Relaxed surfaces of MgSiN2 (Pna21)

Miller indices refer to the conventional cell with roughly a = 5.3 Å, b = 6.5 Å, c = 5.0 Å. A slab's termination, or an adsorbate's site, needn't be the most stable one. Unless it was free, the lattice is the bulk crystal's, which may come from another functional.

A (100) slab (8 Mg, 16 N and 8 Si atoms), relaxed in r2SCAN:
32
Lattice="4.9849 0 0 0 6.4532 0 0 0 23.3816" pbc="T T F"
N 4.57 2.259 7.205
Mg 2.561 2.387 7.249
N 4.273 5.823 7.584
Si 2.654 5.693 7.785
N 1.766 0.629 7.997
Si 0.007 0.89 8.063
Mg 4.976 3.975 8.101
N 2.079 4.191 8.308
N 4.614 0.989 9.83
Mg 2.497 0.844 10.004
Si 2.56 4.005 10.04
N 4.279 3.827 10.126
N 1.782 2.616 10.67
Si 0.051 2.404 10.751
Mg 4.983 5.65 10.766
N 2.105 5.447 10.922
N 4.598 2.221 12.46
Mg 2.491 2.424 12.615
Si 2.544 5.63 12.63
N 4.274 5.842 12.712
N 1.786 0.6 13.255
Si 0.067 0.778 13.342
Mg 0.004 4.071 13.378
N 2.122 4.215 13.551
N 4.571 0.964 15.073
Mg 2.484 0.749 15.281
Si 2.499 4.117 15.319
N 4.259 3.856 15.385
Si 0.161 2.466 15.597
N 1.78 2.596 15.797
Mg 0.068 5.613 16.132
N 2.078 5.486 16.176

A (010) slab (8 Mg, 16 N and 8 Si atoms), relaxed in r2SCAN:
32
Lattice="4.9849 0 0 0 5.272 0 0 0 26.0093" pbc="T T F"
N 2.077 3.188 7.175
Mg 0.053 3.12 7.332
N 4.256 5.012 7.579
Si 2.631 4.642 7.672
N 1.769 0.296 8.797
Mg 2.501 2.172 8.901
Si 0.035 0.399 8.972
N 4.597 2.086 9.151
N 4.598 4.722 10.399
Si 0.061 3.026 10.567
Mg 2.481 4.843 10.64
N 1.792 2.903 10.759
N 4.282 2.401 11.995
Mg 4.981 0.471 12.195
Si 2.552 2.29 12.188
N 2.104 0.605 12.411
N 2.104 3.241 13.599
Mg 4.981 3.107 13.814
Si 2.552 4.926 13.821
N 4.282 5.037 14.014
N 1.792 0.267 15.25
Si 0.061 0.39 15.442
Mg 2.481 2.207 15.369
N 4.598 2.086 15.611
N 4.597 4.722 16.858
Si 0.035 3.035 17.037
Mg 2.501 4.808 17.108
N 1.769 2.932 17.213
Si 2.631 2.006 18.337
N 4.256 2.376 18.43
Mg 0.053 0.484 18.677
N 2.077 0.552 18.834

A (110) slab (12 Mg, 24 N and 12 Si atoms), relaxed in r2SCAN with the first 16 atoms held:
48
Lattice="4.9849 0 0 0 8.333 0 0 0 25.9103" pbc="T T F"
Mg 0 3.004 11.243
N 2.108 2.922 11.478
Si 2.554 1.23 11.639
N 4.284 1.151 11.851
N 1.791 5.641 12.246
Si 0.061 5.864 12.211
N 4.284 4.366 12.629
Si 2.554 4.142 12.663
N 1.791 0.522 13.024
Si 0.061 0.444 13.236
N 4.6 7.084 13.396
Mg 2.492 7.002 13.632
Mg 0 3.4 14.323
N 2.108 3.647 14.29
Mg 2.492 1.608 14.634
N 4.6 1.361 14.668
Mg 0.067 7.971 7.183
N 2.077 7.928 7.369
N 4.29 6.196 7.754
Si 2.665 6.455 7.882
N 1.778 2.321 8.19
Si 0.128 2.502 8.266
Si 2.531 0.841 8.531
N 4.273 1.025 8.459
N 1.795 5.517 8.941
Si 0.06 5.453 9.131
N 4.591 3.774 9.292
Mg 2.507 3.663 9.527
N 2.131 0.311 10.162
Mg 0.005 0.067 10.272
N 4.608 6.36 10.547
Mg 2.509 6.636 10.669
Mg 0.006 6.368 15.403
N 2.118 6.283 15.518
Si 2.56 4.598 15.735
N 4.287 4.503 15.879
N 1.783 0.673 16.312
Si 0.053 0.906 16.35
N 4.268 7.742 16.726
Si 2.531 7.496 16.804
N 1.789 3.884 17.12
N 4.566 2.154 17.431
Si 0.031 3.833 17.354
Mg 2.54 2.042 17.619
Mg 0.035 6.79 18.422
N 2.059 7.017 18.356
Mg 2.522 5.106 18.649
N 4.544 4.816 18.67

A (210) slab (20 Mg, 40 N and 20 Si atoms), relaxed in r2SCAN with the first 27 atoms held:
80
Lattice="4.9849 0 0 0 13.9417 0 0 0 25.9857" pbc="T T F"
Si 0.061 6.365 10.897
Si 2.554 10.069 11.433
N 4.284 10.292 11.465
N 1.791 11.624 11.472
Si 0.061 11.847 11.505
Si 2.554 1.61 12.041
N 4.284 1.473 12.22
Mg 0 3.422 12.182
N 2.108 3.275 12.383
N 4.6 6.823 12.535
Mg 2.492 7.069 12.575
Mg 0 8.873 12.802
N 2.108 9.119 12.843
N 4.6 12.667 12.995
N 1.791 0.527 13.158
Mg 2.492 12.52 13.196
Si 0.061 0.391 13.337
Si 2.554 4.095 13.873
N 4.284 4.318 13.905
N 1.791 5.65 13.913
Si 0.061 5.873 13.945
Si 2.554 9.577 14.481
Mg 0 11.39 14.622
N 4.284 9.441 14.66
N 2.108 11.243 14.823
N 4.6 0.849 14.975
Mg 2.492 1.095 15.016
Mg 0.017 1.388 7.357
N 4.259 13.446 7.393
N 2.031 1.251 7.541
Si 2.626 13.629 7.539
N 4.548 4.911 7.687
Mg 2.524 5.175 7.703
Mg 0.033 6.846 7.938
N 2.067 7.161 7.991
Mg 2.508 10.386 8.242
N 4.531 10.617 8.2
N 1.762 12.38 8.233
Si 0.001 12.214 8.426
Si 2.537 2.157 8.97
N 4.266 2.349 8.994
N 1.768 3.687 9.001
Si 0.024 3.954 9
Si 2.528 7.572 9.574
Mg 4.984 9.386 9.71
N 4.271 7.45 9.808
N 2.091 9.243 9.978
N 4.624 12.821 10.108
Mg 2.488 13 10.165
Mg 4.977 0.918 10.324
N 2.113 1.169 10.406
N 4.607 4.686 10.605
Mg 2.49 4.579 10.703
N 1.787 6.508 10.777
Mg 0.016 2.88 15.108
N 2.114 3.156 15.325
N 4.624 6.687 15.495
Mg 2.515 6.584 15.55
N 1.807 8.503 15.652
Si 0.08 8.382 15.756
N 4.271 12.273 16.349
Si 2.525 12.014 16.363
N 1.788 13.621 16.359
Si 0.061 13.792 16.364
Si 2.573 3.556 16.951
N 4.306 3.457 17.106
Mg 0.053 5.359 17.075
N 2.129 5.235 17.301
N 4.596 8.88 17.444
Mg 2.496 9.223 17.528
Mg 0.069 10.975 17.704
Si 0.184 2.226 17.832
N 2.092 11.15 17.761
N 4.562 0.687 17.871
Mg 2.54 0.504 18.038
N 1.811 2.448 18.038
Si 2.675 6.324 18.454
Si 0.122 7.786 18.637
N 4.294 6.318 18.777
N 1.785 7.666 18.803

A (120) slab (16 Mg, 32 N and 16 Si atoms), relaxed in r2SCAN:
64
Lattice="4.9849 0 0 0 12.3621 0 0 0 24.0129" pbc="T T F"
N 1.793 10.53 7.159
N 2.05 1.566 7.363
Mg 0.059 1.31 7.491
Mg 0.071 4.385 7.514
N 1.783 7.255 7.545
N 2.073 4.43 7.72
Si 0.292 10.51 7.725
Si 0.187 7.457 7.788
N 4.562 8.989 8.141
Mg 2.49 12.145 8.133
N 4.261 6.142 8.235
Mg 2.532 9.017 8.209
Si 2.502 2.85 8.343
Si 2.509 5.923 8.363
N 4.54 11.867 8.432
N 4.265 2.883 8.602
N 1.773 2.72 9.96
Si 0.057 2.691 10.149
N 2.113 6.066 10.088
Mg 4.982 5.793 10.248
N 1.765 11.772 10.198
Si 0.044 11.99 10.156
Mg 0.009 8.97 10.282
N 2.111 8.952 10.378
N 4.573 1.151 10.859
N 4.263 10.701 11.017
Mg 2.465 1.147 11.063
Mg 2.483 4.231 11.063
Si 2.55 7.417 11.105
Si 2.53 10.514 11.094
N 4.57 4.026 11.217
N 4.281 7.387 11.352
N 1.789 7.231 12.661
N 2.078 10.592 12.796
Si 0.037 4.104 12.919
Si 0.057 7.201 12.908
Mg 4.976 10.387 12.95
Mg 4.958 1.109 12.95
N 1.77 3.917 12.996
N 2.081 1.105 13.154
N 4.604 5.666 13.634
Mg 2.502 5.648 13.731
N 4.257 2.846 13.815
Mg 2.49 8.825 13.765
Si 2.537 2.628 13.857
N 4.605 8.552 13.925
Si 2.55 11.927 13.863
N 4.265 11.898 14.053
N 1.772 11.735 15.411
N 2.047 2.751 15.581
Si 0.017 8.696 15.65
Si 0.01 11.768 15.67
Mg 0.04 5.601 15.804
N 1.768 8.476 15.778
Mg 4.983 2.473 15.88
N 2.07 5.629 15.872
Si 2.68 7.161 16.225
Si 2.785 4.108 16.288
N 4.566 10.188 16.293
Mg 2.552 0.946 16.522
N 4.275 7.363 16.468
Mg 2.564 10.233 16.499
N 4.542 0.69 16.65
N 4.285 4.088 16.854

A (110) slab (24 Mg, 48 N and 24 Si atoms), relaxed in r2SCAN:
96
Lattice="4.9849 0 0 0 16.666 0 0 0 26.9462" pbc="T T F"
N 2.04 0.18 7.18
Mg 0.038 16.496 7.226
N 4.541 14.568 7.536
Mg 2.525 14.91 7.502
Mg 0.069 2.836 8.231
Mg 0.027 11.454 8.209
N 2.079 2.845 8.426
Si 2.501 1.117 8.503
N 2.047 11.273 8.456
N 4.259 1.082 8.769
N 4.296 9.563 8.813
Si 2.665 9.814 8.921
Si 0.013 14.205 9.116
N 1.79 5.61 9.198
N 1.757 13.966 9.226
Si 2.513 4.056 9.515
N 4.266 4.331 9.47
Si 0.184 5.727 9.483
Si 2.542 12.525 9.635
N 4.264 12.674 9.631
N 1.771 0.519 10.011
N 1.811 8.838 9.985
Si 0.051 0.404 10.174
Si 0.075 8.799 10.159
N 4.608 7.093 10.313
N 4.582 15.391 10.388
Mg 2.535 6.973 10.49
Mg 2.472 15.346 10.573
N 2.122 3.661 11.205
Mg 0.002 3.329 11.272
Mg 0.004 11.763 11.296
N 2.107 11.96 11.275
N 4.576 1.351 11.612
Mg 2.485 1.582 11.561
N 4.62 9.674 11.618
Mg 2.504 9.965 11.671
Mg 0.025 6.345 12.308
Mg 4.974 14.679 12.286
N 2.124 6.282 12.477
N 2.099 14.572 12.539
Si 2.56 4.563 12.633
Si 2.555 12.901 12.702
N 4.296 4.505 12.841
N 4.285 12.798 12.926
Si 0.046 0.862 13.236
N 1.775 0.641 13.276
N 1.799 8.974 13.298
Si 0.073 9.203 13.262
N 4.292 7.703 13.648
Si 2.566 7.474 13.685
Si 2.539 15.815 13.71
N 4.267 16.036 13.67
N 1.793 3.879 14.02
N 1.803 12.173 14.106
Si 0.062 3.776 14.244
Si 0.068 12.114 14.313
N 4.592 2.106 14.408
N 4.616 10.395 14.469
Mg 2.517 10.332 14.638
Mg 2.481 1.998 14.661
Mg 0.011 6.712 15.275
N 2.127 7.003 15.328
N 2.083 15.327 15.334
Mg 4.977 15.095 15.386
Mg 2.497 4.915 15.65
N 4.6 4.717 15.671
N 4.615 13.017 15.742
Mg 2.495 13.349 15.674
Mg 4.964 1.331 16.373
Mg 0.042 9.704 16.457
N 2.09 1.286 16.558
N 2.115 9.585 16.634
Si 2.568 7.878 16.788
Si 2.544 16.274 16.772
N 4.263 16.158 16.935
N 4.303 7.839 16.961
N 1.771 4.003 17.315
Si 0.049 4.152 17.311
Si 0.021 12.621 17.431
Si 2.677 10.951 17.463
N 1.774 12.346 17.476
N 4.25 2.711 17.72
N 4.282 11.067 17.748
Si 2.506 2.472 17.83
Si 0.172 6.864 18.025
N 1.804 7.114 18.133
N 1.766 15.595 18.177
Si 0.008 15.56 18.443
N 4.54 5.404 18.49
N 4.571 13.832 18.52
Mg 2.52 5.223 18.738
Mg 2.562 13.841 18.716
Mg 0.033 1.767 19.444
N 2.048 2.109 19.41
Mg 2.53 0.181 19.72
N 4.532 16.497 19.766

A (210) slab (40 Mg, 80 N and 40 Si atoms), relaxed in r2SCAN:
160
Lattice="4.9849 0 0 0 27.8834 0 0 0 26.5936" pbc="T T F"
N 4.295 0.388 7.097
N 1.815 1.723 7.137
Si 2.667 0.327 7.411
Si 0.192 1.74 7.462
N 4.304 5.656 7.926
Mg 0.043 7.64 7.95
N 4.245 19.265 8.028
Mg 0.022 21.116 7.971
Si 2.677 5.883 8.131
N 2.059 7.412 8.127
N 2.038 21.032 8.127
Si 2.616 19.453 8.184
N 4.593 24.698 8.152
Mg 2.57 24.787 8.205
N 4.553 10.973 8.346
Mg 0.012 26.608 8.346
Mg 2.53 11.292 8.396
N 2.112 26.986 8.39
N 4.634 2.833 8.606
Mg 0.027 12.938 8.644
N 2.066 13.256 8.697
N 1.816 4.624 8.828
Mg 2.549 2.735 8.873
Mg 2.486 16.197 8.897
N 4.516 16.455 8.866
N 1.748 18.226 8.901
Si 0.083 4.53 8.986
Si 4.968 18.046 9.089
N 1.778 23.497 9.548
Si 0.035 23.76 9.514
Si 2.551 8.269 9.621
N 4.275 8.413 9.648
Si 2.537 21.942 9.555
N 4.269 22.173 9.551
N 1.766 9.767 9.683
Si 0.019 10.045 9.671
Si 2.586 27.459 10.111
N 4.307 27.337 10.2
Mg 0.037 1.365 10.336
Si 2.506 13.582 10.301
N 2.148 1.284 10.358
N 4.246 13.443 10.549
Mg 4.959 15.379 10.477
N 4.61 4.898 10.625
N 2.062 15.222 10.742
Mg 2.503 5.181 10.832
N 4.613 18.712 10.758
Mg 2.469 18.873 10.837
Mg 4.984 7.008 10.969
N 2.115 7.221 11.011
Mg 4.966 20.75 10.956
N 2.112 21 10.986
N 4.607 24.574 11.06
N 1.795 26.398 11.167
N 4.586 10.697 11.292
Mg 2.488 24.405 11.276
Mg 2.481 10.605 11.419
Si 0.056 26.224 11.37
N 1.763 12.498 11.493
Si 0.043 12.368 11.622
Si 2.559 2.09 11.924
N 4.284 2.339 11.93
N 1.792 3.653 11.95
Si 0.064 3.885 12.026
Si 2.538 16.042 12.178
N 1.768 17.584 12.24
Si 0.042 17.818 12.208
N 4.26 16.268 12.251
Si 2.548 21.496 12.623
Si 2.554 7.622 12.676
Mg 4.984 23.307 12.692
Mg 4.98 9.449 12.836
N 4.278 21.371 12.808
N 4.287 7.477 12.861
N 2.091 23.163 12.903
N 4.594 26.745 12.966
N 2.102 9.265 13.085
Mg 2.495 26.963 13.075
Mg 4.983 0.871 13.328
N 2.092 1.141 13.282
N 4.585 12.807 13.311
Mg 2.491 13.077 13.266
N 4.594 4.684 13.509
Mg 0.002 14.869 13.519
N 2.102 15.087 13.627
N 1.795 6.471 13.732
N 4.583 18.669 13.69
Mg 2.488 4.499 13.758
N 1.785 20.461 13.786
Si 0.062 6.327 13.918
Mg 2.491 18.525 13.902
Si 0.056 20.336 13.97
N 1.767 25.564 14.342
Si 2.534 24.014 14.386
N 4.26 24.248 14.353
Si 0.045 25.789 14.416
Si 2.556 10.063 14.568
N 4.284 10.296 14.644
N 1.792 11.609 14.664
Si 0.067 11.858 14.669
Si 2.535 1.581 14.972
N 4.255 1.45 15.101
Mg 4.974 3.344 15.175
Si 2.548 15.608 15.224
N 2.094 3.251 15.302
Mg 4.98 17.427 15.318
N 4.288 15.434 15.426
N 2.115 17.258 15.533
N 4.608 6.727 15.583
Mg 2.492 6.94 15.624
N 4.604 20.832 15.608
Mg 2.474 21.082 15.637
Mg 0.011 8.768 15.762
Mg 4.962 22.959 15.757
N 2.121 23.12 15.835
N 4.554 26.61 15.852
N 1.753 0.506 16.045
N 2.117 9.05 15.969
Mg 2.466 26.453 16.117
N 4.641 12.664 16.235
Si 0.014 0.367 16.293
Mg 2.53 12.584 16.257
N 1.815 14.495 16.394
Si 0.093 14.373 16.483
Si 2.512 3.903 16.922
N 4.259 4.182 16.911
N 1.783 5.536 16.946
Si 0.058 5.68 16.972
N 4.27 18.335 17.045
N 1.777 19.659 17.042
Si 0.045 19.89 17.039
Si 2.528 18.072 17.08
Si 2.476 23.786 17.505
Si 2.575 9.418 17.607
Mg 0.056 11.214 17.72
N 4.24 23.606 17.692
N 2.023 25.377 17.727
Mg 4.978 25.635 17.697
N 4.309 9.324 17.765
N 4.559 0.693 17.897
Mg 2.519 1.01 17.95
N 2.141 11.116 17.988
Mg 0.037 2.657 18.197
N 2.06 2.976 18.247
N 4.605 14.846 18.204
Mg 2.504 15.224 18.247
Mg 0.078 17.045 18.389
N 2.101 17.134 18.442
Si 0.123 22.379 18.41
N 4.552 6.537 18.467
Si 0.185 8.066 18.463
N 4.53 20.8 18.466
Mg 2.535 6.308 18.644
Mg 2.514 20.716 18.623
N 1.753 22.567 18.566
N 1.812 8.292 18.667
Si 2.684 12.208 19.132
Si 0.175 13.622 19.182
N 4.307 12.226 19.457
N 1.802 13.56 19.496
